Relaxed structures from a DFT study of these cases:
- (1-ethyl-1,4-cyclohexadiene)(ethylbenzene)ruthenium adsorbed on amorphous Ta2O5 with 4.7 OH per nm²
- the reaction O-H* + Ru(PhEt)(Et-chd) → O-Ru(PhEt)(Et-chd·H)* (Ru(PhEt)(Et-chd) = (1-ethyl-1,4-cyclohexadiene)(ethylbenzene)ruthenium) on amorphous Ta2O5 with 4.7 OH per nm²
- the reaction O-H* + Ru(PhEt)(Et-chd) → O-Ru(Et-chd)(PhEt·H)* (Ru(PhEt)(Et-chd) = (1-ethyl-1,4-cyclohexadiene)(ethylbenzene)ruthenium) on amorphous Ta2O5 with 4.7 OH per nm²
- the reaction Ru(PhEt)(Et-chd) → RuC8H12* + C8H10* (Ru(PhEt)(Et-chd) = (1-ethyl-1,4-cyclohexadiene)(ethylbenzene)ruthenium) on amorphous Ta2O5 with 4.7 OH per nm²
- the reaction Ru(PhEt)(Et-chd) → Ru(PhEt)* + Et-chd (Ru(PhEt)(Et-chd) = (1-ethyl-1,4-cyclohexadiene)(ethylbenzene)ruthenium) on amorphous Ta2O5 with 4.7 OH per nm²

They can include metastable forms and reference structures, such as a clean host or a free molecule. Learned potentials proposed many of the starting structures, and made any amorphous part.

A slab (C16H34O66RuTa24), relaxed in r2SCAN+rVV10 with the first 49 atoms held:
141
Lattice="11.1278 0 0 -0.443 11.4116 0 0 0 35" pbc="T T F"
H 3.724 9.519 6
H 2.882 7.387 6.176
O 2.842 9.295 6.318
O 2.924 6.495 6.567
H 0.595 9.244 6.573
H 1.854 0.684 7.546
O 0.745 9.534 7.479
H 6.773 5.905 7.679
O 9.882 7.999 7.74
O 7.698 6.181 7.752
O 4.599 10.292 7.785
O 2.536 0.328 8.125
O 4.84 5.154 8.054
Ta 2.679 9.712 8.248
Ta 3.183 6.081 8.387
O 7.596 0.341 8.471
O 9.711 10.951 8.577
H 5.228 4.592 8.747
O 1.61 5.16 8.701
O 10.525 2.332 8.774
O 10.202 5.142 8.752
Ta 9.133 6.652 8.841
O 3.209 7.957 8.753
Ta 5.841 0.005 9.033
O 1.934 2.64 8.963
Ta 10.502 9.309 9.037
O 4.866 1.625 9.154
Ta 9.224 1.087 9.33
Ta 0.372 3.85 9.551
O 7.918 2.576 9.663
O 1.227 9.526 9.707
Ta 3.028 1.444 9.814
O 8.508 8.423 9.819
O 3.427 10.754 9.916
O -0.254 7.551 10.128
O 3.652 5.792 10.381
O 8.093 5.994 10.474
O 5.946 4.169 10.618
O 5.814 10.594 10.649
Ta 7.89 4.029 10.814
O 9.86 3.814 10.904
O 9.649 0.663 11.041
O 5.704 8.032 10.97
O 10.435 9.963 11.014
O 1.763 1.004 11.234
O 3.557 2.826 11.165
O 1.224 3.877 11.188
Ta 7.494 7.897 11.373
O 2.809 8.551 11.393
Ta 0.809 8.426 11.543
Ta 4.327 4.611 11.551
Ta 4.378 9.512 11.607
Ta -0.213 11.402 12.222
O 1.223 6.761 12.404
O 7.688 9.411 12.462
O 3.766 11.195 12.519
O -0.04 2.029 12.566
O 8.01 3.508 12.587
Ta 1.953 2.714 12.718
O 10.193 8.088 12.686
O 0.978 9.975 12.736
O 5.372 5.509 12.889
Ta 10.038 3.59 12.979
O 2.921 4.592 12.953
O 9.967 5.427 12.993
O 7.693 6.816 12.99
O 4.837 8.992 13.338
O 3.572 2.276 13.675
O 9.676 11.118 13.691
O 1.625 0.863 13.777
O 0.794 3.921 13.846
Ta 1.746 5.839 14.014
Ta 3.477 0.368 14.088
Ta 9.648 7.025 14.068
O 3.083 7.139 14.214
Ta 8.161 10.172 14.162
O 6.659 11.308 14.248
Ta 6.492 5.948 14.323
O 9.397 3.177 14.757
O 0.153 6.689 14.905
O 8.644 8.49 14.922
O 2.91 10.044 14.995
O 8.334 5.683 15.146
Ta 4.026 8.519 15.129
O 6.29 4.286 15.27
O 5.683 7.252 15.267
O 4.819 0.788 15.473
O 2.316 5.293 15.833
Ta 8.019 3.776 15.886
H -0.343 10.693 15.88
Ta 6.524 0.347 16.092
O 5.392 9.696 16.164
O 7.948 10.713 16.174
O 7.39 2.03 16.301
H 1.842 4.622 16.331
H 6.036 9.13 16.61
H 3.016 6.851 16.729
H 1.351 9.04 16.716
O 3.357 7.768 16.758
H 8.432 10.281 16.913
C -0.098 10.648 16.934
H 9.926 7.105 16.98
H 7.632 7.999 17.041
C 0.889 9.739 17.397
H 10.093 0.794 17.499
O 8.587 4.316 17.596
H 8.878 5.206 17.846
C 10.859 0.114 17.851
C 9.492 7.434 17.92
O 6.276 0.166 17.987
C 8.009 7.743 18.033
H 0.965 6.762 18.213
H 7.376 6.925 18.423
H 5.343 10.879 18.425
H 10.942 4.572 18.505
Ru 10.191 9.37 18.615
C 1.3 9.767 18.747
C 8.095 8.954 18.941
H 7.38 9.766 18.852
H 9.16 2.164 18.998
C 0.432 6.563 19.149
C 10.228 7.266 19.125
H 2.068 9.077 19.074
C 0.03 0.055 19.233
C 0.305 5.051 19.355
H 8.44 0.652 19.548
H 1.289 4.593 19.476
C 0.625 10.582 19.671
C 9.107 1.466 19.835
H 1.042 6.98 19.957
C 10.481 0.948 20.239
H 10.845 4.819 20.248
C 8.819 8.776 20.151
H 0.019 1.798 20.439
C 9.419 7.409 20.404
H 8.685 6.603 20.582
H 8.647 2.004 20.665
H 0.893 10.561 20.72
H 8.683 9.469 20.975
H 10.411 0.397 21.182
H 10.09 7.439 21.265

A slab (C16H34O66RuTa24), relaxed in r2SCAN+rVV10 with the first 49 atoms held:
141
Lattice="11.1278 0 0 -0.443 11.4116 0 0 0 35" pbc="T T F"
H 3.724 9.519 6
H 2.882 7.387 6.176
O 2.842 9.295 6.318
O 2.924 6.495 6.567
H 0.595 9.244 6.573
H 1.854 0.684 7.546
O 0.745 9.534 7.479
H 6.773 5.905 7.679
O 9.882 7.999 7.74
O 7.698 6.181 7.752
O 4.599 10.292 7.785
O 2.536 0.328 8.125
O 4.84 5.154 8.054
Ta 2.679 9.712 8.248
Ta 3.183 6.081 8.387
O 7.596 0.341 8.471
O 9.711 10.951 8.577
H 5.228 4.592 8.747
O 1.61 5.16 8.701
O 10.525 2.332 8.774
O 10.202 5.142 8.752
Ta 9.133 6.652 8.841
O 3.209 7.957 8.753
Ta 5.841 0.005 9.033
O 1.934 2.64 8.963
Ta 10.502 9.309 9.037
O 4.866 1.625 9.154
Ta 9.224 1.087 9.33
Ta 0.372 3.85 9.551
O 7.918 2.576 9.663
O 1.227 9.526 9.707
Ta 3.028 1.444 9.814
O 8.508 8.423 9.819
O 3.427 10.754 9.916
O -0.254 7.551 10.128
O 3.652 5.792 10.381
O 8.093 5.994 10.474
O 5.946 4.169 10.618
O 5.814 10.594 10.649
Ta 7.89 4.029 10.814
O 9.86 3.814 10.904
O 9.649 0.663 11.041
O 5.704 8.032 10.97
O 10.435 9.963 11.014
O 1.763 1.004 11.234
O 3.557 2.826 11.165
O 1.224 3.877 11.188
Ta 7.494 7.897 11.373
O 2.809 8.551 11.393
Ta 0.809 8.425 11.55
Ta 4.325 4.612 11.551
Ta 4.376 9.515 11.609
Ta -0.201 11.408 12.21
O 1.218 6.763 12.424
O 7.721 9.411 12.456
O 3.747 11.199 12.519
O -0.055 2.039 12.564
O 8.009 3.507 12.592
Ta 1.948 2.718 12.707
O 10.205 8.105 12.73
O 0.998 9.983 12.721
O 5.366 5.526 12.878
Ta 10.027 3.592 13.001
O 2.921 4.599 12.958
O 9.964 5.431 12.985
O 7.691 6.828 12.992
O 4.83 9.009 13.34
O 1.622 0.877 13.746
O 3.572 2.284 13.671
O 9.739 11.108 13.709
O 0.796 3.92 13.852
Ta 1.755 5.842 14.032
Ta 3.471 0.378 14.089
Ta 9.654 7.009 14.088
Ta 8.234 10.141 14.15
O 3.072 7.169 14.212
O 6.761 11.298 14.229
Ta 6.476 5.969 14.316
O 9.397 3.221 14.8
O 0.146 6.648 14.93
O 8.651 8.469 14.974
O 2.899 10.074 15.028
O 8.313 5.692 15.128
Ta 4.003 8.543 15.14
O 6.253 4.304 15.267
O 5.663 7.259 15.269
O 4.896 0.762 15.401
H 2.154 2.845 15.693
O 2.357 5.314 15.84
Ta 7.975 3.811 15.895
Ta 6.578 0.334 16.049
O 5.449 9.683 16.115
H 0.155 9.848 16.057
H 0.428 1.121 16.221
O 7.377 2.032 16.238
O 8.049 10.746 16.169
H 1.926 4.699 16.447
C 2.291 2.195 16.543
H 6.113 9.072 16.457
H 3.017 6.88 16.743
C 1.31 1.204 16.848
O 3.357 7.798 16.77
H 8.417 10.253 16.907
H 4.165 3.093 17.135
C 0.259 9.461 17.075
H 10.64 8.675 17.22
H 1.247 9.006 17.151
C 3.429 2.33 17.359
H 10.666 3.859 17.474
O 8.253 4.383 17.648
C 1.504 0.281 17.911
O 6.386 0.118 17.955
H 10.197 10.995 18.024
H 1.022 5.717 18.15
C 0.078 10.577 18.107
H 9.394 1.732 18.195
H 9.04 4.276 18.209
H 5.475 10.792 18.353
C 3.547 1.519 18.51
C -0.051 3.867 18.482
Ru 1.57 2.49 18.628
C 2.61 0.47 18.761
C 0.696 5.091 18.983
H 0.174 10.176 19.12
H 4.383 1.664 19.182
C 9.629 1.852 19.26
C 10.734 2.858 19.441
H 9.982 0.876 19.609
C 1.867 4.377 19.628
H 2.863 4.802 19.572
H 2.308 11.222 19.61
H 0.12 5.735 19.669
H 7.583 1.457 19.849
H 7.96 3.175 19.778
C 8.36 2.197 20.048
C 1.55 3.386 20.588
C 0.081 3.148 20.857
H 8.565 2.205 21.12
H 2.297 3.041 21.294
H 10.685 3.979 21.362
H -0.055 2.256 21.474

A slab (C16H34O66RuTa24), relaxed in r2SCAN+rVV10 with the first 49 atoms held:
141
Lattice="11.1278 0 0 -0.443 11.4116 0 0 0 35" pbc="T T F"
H 3.724 9.519 6
H 2.882 7.387 6.176
O 2.842 9.295 6.318
O 2.924 6.495 6.567
H 0.595 9.244 6.573
H 1.854 0.684 7.546
O 0.745 9.534 7.479
H 6.773 5.905 7.679
O 9.882 7.999 7.74
O 7.698 6.181 7.752
O 4.599 10.292 7.785
O 2.536 0.328 8.125
O 4.84 5.154 8.054
Ta 2.679 9.712 8.248
Ta 3.183 6.081 8.387
O 7.596 0.341 8.471
O 9.711 10.951 8.577
H 5.228 4.592 8.747
O 1.61 5.16 8.701
O 10.525 2.332 8.774
O 10.202 5.142 8.752
Ta 9.133 6.652 8.841
O 3.209 7.957 8.753
Ta 5.841 0.005 9.033
O 1.934 2.64 8.963
Ta 10.502 9.309 9.037
O 4.866 1.625 9.154
Ta 9.224 1.087 9.33
Ta 0.372 3.85 9.551
O 7.918 2.576 9.663
O 1.227 9.526 9.707
Ta 3.028 1.444 9.814
O 8.508 8.423 9.819
O 3.427 10.754 9.916
O -0.254 7.551 10.128
O 3.652 5.792 10.381
O 8.093 5.994 10.474
O 5.946 4.169 10.618
O 5.814 10.594 10.649
Ta 7.89 4.029 10.814
O 9.86 3.814 10.904
O 9.649 0.663 11.041
O 5.704 8.032 10.97
O 10.435 9.963 11.014
O 1.763 1.004 11.234
O 3.557 2.826 11.165
O 1.224 3.877 11.188
Ta 7.494 7.897 11.373
O 2.809 8.551 11.393
Ta 0.812 8.423 11.545
Ta 4.329 4.617 11.554
Ta 4.378 9.514 11.613
Ta -0.221 11.403 12.221
O 1.236 6.756 12.401
O -0.046 2.029 12.55
O 7.706 9.399 12.47
O 3.76 11.19 12.521
O 8.011 3.514 12.589
Ta 1.954 2.707 12.707
O 10.215 8.092 12.71
O 0.983 9.981 12.731
O 2.922 4.587 12.948
O 5.368 5.539 12.884
Ta 10.047 3.593 12.97
O 9.975 5.432 12.983
O 7.707 6.816 12.995
O 4.835 8.988 13.347
O 3.557 2.26 13.675
O 9.67 11.114 13.693
O 1.597 0.865 13.766
O 0.795 3.912 13.842
Ta 1.738 5.821 14.017
Ta 3.437 0.346 14.084
Ta 9.654 7.014 14.073
O 3.055 7.145 14.247
Ta 8.169 10.153 14.183
O 6.61 11.227 14.226
Ta 6.487 5.97 14.326
O 9.415 3.174 14.746
O 0.156 6.663 14.91
O 8.662 8.479 14.952
O 2.884 10.017 14.963
Ta 4.018 8.508 15.134
O 8.336 5.67 15.155
O 6.258 4.321 15.266
O 5.688 7.28 15.273
O 4.745 0.767 15.491
Ta 7.996 3.751 15.837
O 2.358 5.223 15.798
H 0.385 10.45 15.756
Ta 6.469 0.309 16.045
H 10.365 0.971 15.968
O 7.324 2.016 16.1
O 7.955 10.775 16.147
H 2.105 4.376 16.175
O 5.316 9.733 16.254
C 0.427 11.096 16.625
C 11.076 0.761 16.755
H 3.026 6.892 16.812
O 3.376 7.8 16.793
H 5.801 9.228 16.918
H 8.565 10.614 16.905
H 0.346 8.093 17.062
H 8.931 8.699 17.366
H 2.161 10.096 17.436
H 0.362 5.639 17.5
H 9.866 6.343 17.533
O 8.499 4.091 17.62
C 1.456 10.904 17.583
C -0.012 1.556 17.91
H 9.003 4.854 17.933
O 6.416 0.278 17.97
H 10.394 2.353 18.049
C 10.83 6.308 18.055
C 0.251 7.736 18.091
C 9.225 9.054 18.352
H 1.26 7.742 18.514
H 7.068 0.676 18.551
Ru 10.553 10.768 18.578
C 1.942 0.269 18.755
H 7.31 9.937 18.848
H 3.867 10.049 18.845
C 0.926 1.263 18.93
C 10.477 8.641 18.883
H 10.681 5.913 19.065
C 8.177 9.505 19.35
H 3.75 0.916 19.639
C 3.021 0.11 19.791
H 0.911 1.838 19.85
C 3.305 10.185 19.769
H 2.602 9.355 19.862
H 7.806 8.704 20.014
C 8.983 10.574 20.06
H 8.949 0.067 20.425
C 10.593 8.694 20.396
H 4.016 10.128 20.594
C 10.22 10.145 20.603
H 0.499 8.516 20.699
H 2.578 0.284 20.776
H 9.958 7.97 20.938
H -0.403 10.736 21.361

A slab (C16H34O66RuTa24), relaxed in r2SCAN+rVV10 with the first 49 atoms held:
141
Lattice="11.1278 0 0 -0.443 11.4116 0 0 0 35" pbc="T T F"
H 3.724 9.519 6
H 2.882 7.387 6.176
O 2.842 9.295 6.318
O 2.924 6.495 6.567
H 0.595 9.244 6.573
H 1.854 0.684 7.546
O 0.745 9.534 7.479
H 6.773 5.905 7.679
O 9.882 7.999 7.74
O 7.698 6.181 7.752
O 4.599 10.292 7.785
O 2.536 0.328 8.125
O 4.84 5.154 8.054
Ta 2.679 9.712 8.248
Ta 3.183 6.081 8.387
O 7.596 0.341 8.471
O 9.711 10.951 8.577
H 5.228 4.592 8.747
O 1.61 5.16 8.701
O 10.525 2.332 8.774
O 10.202 5.142 8.752
Ta 9.133 6.652 8.841
O 3.209 7.957 8.753
Ta 5.841 0.005 9.033
O 1.934 2.64 8.963
Ta 10.502 9.309 9.037
O 4.866 1.625 9.154
Ta 9.224 1.087 9.33
Ta 0.372 3.85 9.551
O 7.918 2.576 9.663
O 1.227 9.526 9.707
Ta 3.028 1.444 9.814
O 8.508 8.423 9.819
O 3.427 10.754 9.916
O -0.254 7.551 10.128
O 3.652 5.792 10.381
O 8.093 5.994 10.474
O 5.946 4.169 10.618
O 5.814 10.594 10.649
Ta 7.89 4.029 10.814
O 9.86 3.814 10.904
O 9.649 0.663 11.041
O 5.704 8.032 10.97
O 10.435 9.963 11.014
O 1.763 1.004 11.234
O 3.557 2.826 11.165
O 1.224 3.877 11.188
Ta 7.494 7.897 11.373
O 2.809 8.551 11.393
Ta 4.312 4.605 11.556
Ta 0.808 8.418 11.57
Ta 4.366 9.519 11.565
Ta -0.222 11.39 12.233
O 1.326 6.836 12.547
O 7.665 9.394 12.493
O 3.811 11.172 12.536
O -0.049 2.019 12.586
O 8.001 3.52 12.589
Ta 1.947 2.72 12.716
O 10.221 8.053 12.712
O 0.995 9.969 12.729
O 2.901 4.637 12.947
O 5.381 5.477 12.895
Ta 10.019 3.587 12.978
O 9.957 5.417 13.012
O 7.693 6.819 13.021
O 4.842 8.906 13.284
O 1.673 0.867 13.731
O 3.588 2.319 13.655
O 9.67 11.015 13.651
O 0.772 3.922 13.839
O 7.284 0.214 14.141
Ta 3.531 0.418 14.088
Ta 1.714 5.793 14.13
Ta 9.626 7.031 14.106
Ta 8.092 10.191 14.201
Ta 6.512 5.868 14.329
O 2.955 7.228 14.634
O 9.375 3.129 14.767
O 0.109 6.592 14.976
O 8.706 8.511 14.983
O 3.083 10.095 15.005
Ta 4.169 8.562 15.066
O 8.345 5.665 15.184
O 6.346 4.197 15.257
O 5.61 7.064 15.334
O 4.943 0.886 15.363
O 6.134 9.643 15.423
H 10.695 1.091 15.577
O 2.348 4.969 15.762
Ta 8.074 3.755 15.947
H -0.39 10.047 15.936
Ta 6.646 0.421 15.989
O 8.172 11.005 16.136
C 0.359 0.772 16.239
H 6.478 9.152 16.18
H 3.026 5.281 16.363
C 0.209 10.811 16.418
O 7.381 2.086 16.548
H 1.001 2.797 16.702
H 8.846 11.065 16.84
C 1.197 1.74 16.856
O 4.174 8.626 17.05
C 1.247 10.423 17.284
H 3.883 2.747 17.414
H 4.552 7.893 17.544
H 1.436 9.372 17.461
C 2.311 1.362 17.648
O 8.68 4.366 17.627
O 5.615 11.059 17.62
H 5.074 10.249 17.674
H 9.122 5.2 17.806
C 2.08 11.398 17.903
C 3.201 2.433 18.217
Ru 0.365 0.387 18.429
H 2.577 3.305 18.436
H 2.907 11.083 18.523
H 8.21 0.74 18.81
H 8.929 9.932 18.82
H 9.841 2.614 18.982
H 4.748 1.272 19.214
C 9.367 10.792 19.325
C 10.058 1.657 19.442
C 4.003 2.034 19.448
H -0.294 8.607 19.462
C 8.971 0.614 19.581
H 4.534 2.897 19.852
H 2.021 9.519 19.898
C 10.517 10.594 20.143
H 3.346 1.643 20.229
C 0.074 1.48 20.255
H 0.758 2.304 20.432
C -0.074 9.202 20.356
H 8.45 0.62 20.554
C 1.408 9.09 20.69
H 1.696 8.044 20.818
C 0.086 0.274 21.17
H 10.478 8.743 21.175
H 1.074 0.155 21.617
H 1.653 9.61 21.618
H 10.479 0.305 21.994

A slab (C16H34O66RuTa24), relaxed in r2SCAN+rVV10 with the first 49 atoms held:
141
Lattice="11.1278 0 0 -0.443 11.4116 0 0 0 35" pbc="T T F"
H 3.724 9.519 6
H 2.882 7.387 6.176
O 2.842 9.295 6.318
O 2.924 6.495 6.567
H 0.595 9.244 6.573
H 1.854 0.684 7.546
O 0.745 9.534 7.479
H 6.773 5.905 7.679
O 9.882 7.999 7.74
O 7.698 6.181 7.752
O 4.599 10.292 7.785
O 2.536 0.328 8.125
O 4.84 5.154 8.054
Ta 2.679 9.712 8.248
Ta 3.183 6.081 8.387
O 7.596 0.341 8.471
O 9.711 10.951 8.577
H 5.228 4.592 8.747
O 1.61 5.16 8.701
O 10.525 2.332 8.774
O 10.202 5.142 8.752
Ta 9.133 6.652 8.841
O 3.209 7.957 8.753
Ta 5.841 0.005 9.033
O 1.934 2.64 8.963
Ta 10.502 9.309 9.037
O 4.866 1.625 9.154
Ta 9.224 1.087 9.33
Ta 0.372 3.85 9.551
O 7.918 2.576 9.663
O 1.227 9.526 9.707
Ta 3.028 1.444 9.814
O 8.508 8.423 9.819
O 3.427 10.754 9.916
O -0.254 7.551 10.128
O 3.652 5.792 10.381
O 8.093 5.994 10.474
O 5.946 4.169 10.618
O 5.814 10.594 10.649
Ta 7.89 4.029 10.814
O 9.86 3.814 10.904
O 9.649 0.663 11.041
O 5.704 8.032 10.97
O 10.435 9.963 11.014
O 1.763 1.004 11.234
O 3.557 2.826 11.165
O 1.224 3.877 11.188
Ta 7.494 7.897 11.373
O 2.809 8.551 11.393
Ta 4.321 4.611 11.553
Ta 0.807 8.407 11.566
Ta 4.372 9.523 11.602
Ta -0.2 11.398 12.209
O 1.244 6.782 12.473
O 7.707 9.402 12.47
O 3.776 11.211 12.505
O -0.054 2.019 12.555
O 7.997 3.498 12.581
Ta 1.941 2.721 12.711
O 10.209 8.095 12.737
O 1.002 9.981 12.716
O 2.909 4.617 12.949
O 5.365 5.528 12.88
Ta 10.027 3.579 12.972
O 9.93 5.425 13.004
O 7.691 6.83 13.008
O 4.848 9.021 13.354
O 3.567 2.311 13.67
O 9.722 11.094 13.693
O 1.632 0.883 13.763
O 0.756 3.92 13.8
Ta 3.483 0.4 14.071
Ta 1.733 5.79 14.088
Ta 9.648 7.006 14.098
Ta 8.219 10.15 14.166
O 6.727 11.325 14.215
Ta 6.481 5.956 14.319
O 2.977 7.217 14.37
O 9.387 3.173 14.756
O 0.127 6.622 14.966
O 8.666 8.484 14.978
O 2.89 10.097 14.981
Ta 4.013 8.574 15.115
O 6.291 4.266 15.223
O 8.313 5.697 15.189
O 5.609 7.211 15.267
O 4.837 0.84 15.437
O 2.281 5.052 15.734
Ta 8.009 3.77 15.874
Ta 6.54 0.342 16.013
O 5.454 9.767 16.124
O 8.061 10.792 16.144
O 7.375 2.034 16.293
H 4.047 3.392 16.661
H 2.501 5.055 16.682
O 3.545 8.109 16.929
H 8.312 10.218 16.872
H 5.485 9.464 17.04
H 4.665 5.763 17.103
H 1.132 7.027 17.343
H 3.382 7.227 17.286
C 4.469 3.585 17.647
O 8.564 4.231 17.624
H 5.445 3.074 17.684
H 0.152 4.758 17.691
O 6.425 0.044 17.942
C 4.539 5.073 17.933
H 8.568 5.12 17.992
H 7.105 6.771 18.058
C 1.176 6.56 18.321
H 6.754 0.725 18.533
C 0.623 5.282 18.514
H 2.792 2.403 18.601
C 3.531 3.182 18.758
H 4.946 7.591 18.938
C 6.98 6.918 19.137
Ru 2.772 5.154 19.217
C 4.921 5.471 19.243
H 2.341 8.148 19.21
C 1.856 7.197 19.386
H 7.404 7.892 19.391
C 5.496 6.837 19.509
H 7.559 6.156 19.669
C 0.703 4.684 19.802
H 0.308 3.685 19.948
H 6.132 3.748 19.943
C 3.926 3.56 20.064
C 5.225 4.327 20.195
H 5.37 7.086 20.568
C 1.88 6.617 20.686
H 3.488 3.08 20.935
C 1.272 5.366 20.915
H 5.349 4.707 21.212
H 2.373 7.144 21.492
H 1.288 3.623 22.113
C 1.259 4.706 22.267
H 0.29 4.912 22.737
H 3.354 4.989 22.729
C 2.381 5.122 23.207
H 2.294 6.168 23.507
H 2.36 4.521 24.116

A slab (H12O66Ta24), relaxed in r2SCAN+rVV10 with the first 49 atoms held:
102
Lattice="11.1278 0 0 -0.443 11.4116 0 0 0 35" pbc="T T F"
H 3.724 9.519 6
H 2.882 7.387 6.176
O 2.842 9.295 6.318
O 2.924 6.495 6.567
H 0.595 9.244 6.573
H 1.854 0.684 7.546
O 0.745 9.534 7.479
H 6.773 5.905 7.679
O 9.882 7.999 7.74
O 7.698 6.181 7.752
O 4.599 10.292 7.785
O 2.536 0.328 8.125
O 4.84 5.154 8.054
Ta 2.679 9.712 8.248
Ta 3.183 6.081 8.387
O 7.596 0.341 8.471
O 9.711 10.951 8.577
H 5.228 4.592 8.747
O 1.61 5.16 8.701
O 10.525 2.332 8.774
O 10.202 5.142 8.752
Ta 9.133 6.652 8.841
O 3.209 7.957 8.753
Ta 5.841 0.005 9.033
O 1.934 2.64 8.963
Ta 10.502 9.309 9.037
O 4.866 1.625 9.154
Ta 9.224 1.087 9.33
Ta 0.372 3.85 9.551
O 7.918 2.576 9.663
O 1.227 9.526 9.707
Ta 3.028 1.444 9.814
O 8.508 8.423 9.819
O 3.427 10.754 9.916
O -0.254 7.551 10.128
O 3.652 5.792 10.381
O 8.093 5.994 10.474
O 5.946 4.169 10.618
O 5.814 10.594 10.649
Ta 7.89 4.029 10.814
O 9.86 3.814 10.904
O 9.649 0.663 11.041
O 5.704 8.032 10.97
O 10.435 9.963 11.014
O 1.763 1.004 11.234
O 3.557 2.826 11.165
O 1.224 3.877 11.188
Ta 7.494 7.897 11.373
O 2.809 8.551 11.393
Ta 0.812 8.425 11.544
Ta 4.327 4.613 11.552
Ta 4.377 9.513 11.611
Ta -0.206 11.403 12.217
O 1.216 6.755 12.398
O 7.702 9.409 12.468
O 3.765 11.205 12.513
O -0.041 2.03 12.562
O 8.01 3.507 12.584
Ta 1.953 2.717 12.716
O 10.204 8.1 12.716
O 0.993 9.982 12.724
O 2.919 4.597 12.946
O 5.372 5.517 12.888
Ta 10.042 3.594 12.972
O 9.954 5.432 12.997
O 7.695 6.826 13.002
O 4.824 8.999 13.341
O 3.57 2.285 13.685
O 9.699 11.11 13.692
O 1.627 0.871 13.77
O 0.792 3.924 13.841
Ta 1.747 5.84 14.015
Ta 3.474 0.373 14.082
Ta 9.652 7.022 14.084
O 3.056 7.168 14.21
Ta 8.193 10.16 14.161
Ta 6.485 5.958 14.328
O 6.702 11.309 14.254
O 9.393 3.175 14.745
O 0.151 6.66 14.917
O 8.655 8.491 14.97
O 2.899 10.069 15.015
Ta 3.995 8.533 15.144
O 8.33 5.692 15.167
O 6.291 4.292 15.264
O 5.66 7.25 15.273
O 4.822 0.79 15.469
O 2.376 5.261 15.797
Ta 8.023 3.773 15.875
Ta 6.524 0.351 16.078
O 5.421 9.692 16.126
O 7.996 10.759 16.178
O 7.365 2.041 16.271
H 2.008 4.501 16.254
H 6.096 9.098 16.475
H 3.004 6.872 16.77
O 3.344 7.787 16.766
H 8.411 10.335 16.932
O 8.608 4.243 17.605
H 8.881 5.112 17.906
O 6.333 0.14 17.972
H 5.455 10.827 18.425

A slab (H12O66Ta24), relaxed in r2SCAN+rVV10 with the first 49 atoms held:
102
Lattice="11.1278 0 0 -0.443 11.4116 0 0 0 35" pbc="T T F"
H 3.724 9.519 6
H 2.882 7.387 6.176
O 2.842 9.295 6.318
O 2.924 6.495 6.567
H 0.595 9.244 6.573
H 1.854 0.684 7.546
O 0.745 9.534 7.479
H 6.773 5.905 7.679
O 9.882 7.999 7.74
O 7.698 6.181 7.752
O 4.599 10.292 7.785
O 2.536 0.328 8.125
O 4.84 5.154 8.054
Ta 2.679 9.712 8.248
Ta 3.183 6.081 8.387
O 7.596 0.341 8.471
O 9.711 10.951 8.577
H 5.228 4.592 8.747
O 1.61 5.16 8.701
O 10.525 2.332 8.774
O 10.202 5.142 8.752
Ta 9.133 6.652 8.841
O 3.209 7.957 8.753
Ta 5.841 0.005 9.033
O 1.934 2.64 8.963
Ta 10.502 9.309 9.037
O 4.866 1.625 9.154
Ta 9.224 1.087 9.33
Ta 0.372 3.85 9.551
O 7.918 2.576 9.663
O 1.227 9.526 9.707
Ta 3.028 1.444 9.814
O 8.508 8.423 9.819
O 3.427 10.754 9.916
O -0.254 7.551 10.128
O 3.652 5.792 10.381
O 8.093 5.994 10.474
O 5.946 4.169 10.618
O 5.814 10.594 10.649
Ta 7.89 4.029 10.814
O 9.86 3.814 10.904
O 9.649 0.663 11.041
O 5.704 8.032 10.97
O 10.435 9.963 11.014
O 1.763 1.004 11.234
O 3.557 2.826 11.165
O 1.224 3.877 11.188
Ta 7.494 7.897 11.373
O 2.809 8.551 11.393
Ta 4.32 4.612 11.556
Ta 0.807 8.413 11.56
Ta 4.371 9.524 11.596
Ta -0.204 11.4 12.211
O 1.237 6.788 12.464
O 7.695 9.406 12.469
O 3.755 11.198 12.504
O -0.045 2.026 12.556
O 8.003 3.5 12.582
Ta 1.955 2.711 12.714
O 10.188 8.086 12.712
O 0.995 9.979 12.72
O 5.369 5.512 12.886
Ta 10.027 3.578 12.971
O 2.91 4.594 12.955
O 9.958 5.417 13.004
O 7.684 6.819 13.004
O 4.863 9.043 13.346
O 3.571 2.273 13.661
O 9.713 11.095 13.69
O 1.618 0.869 13.769
O 0.778 3.907 13.844
Ta 3.46 0.361 14.078
Ta 1.695 5.777 14.069
Ta 9.631 7.014 14.086
Ta 8.203 10.162 14.16
O 6.739 11.367 14.223
Ta 6.481 5.935 14.331
O 3.026 7.171 14.257
O 9.37 3.14 14.741
O 0.115 6.649 14.942
O 8.653 8.489 14.969
O 2.892 10.046 14.968
Ta 4.01 8.507 15.071
O 6.282 4.263 15.248
O 8.322 5.669 15.167
O 5.622 7.207 15.276
O 4.81 0.79 15.454
O 2.311 5.241 15.798
Ta 8.009 3.739 15.875
Ta 6.517 0.321 16.031
O 5.442 9.733 16.091
O 8.04 10.78 16.147
O 7.333 2.03 16.324
H 2.734 5.828 16.437
O 3.429 7.953 16.845
H 5.756 9.288 16.886
H 8.339 10.23 16.875
O 8.575 4.234 17.609
H 3.201 8.515 17.587
H 9.075 5.028 17.813
O 6.431 0.012 17.952
H 6.843 0.641 18.55
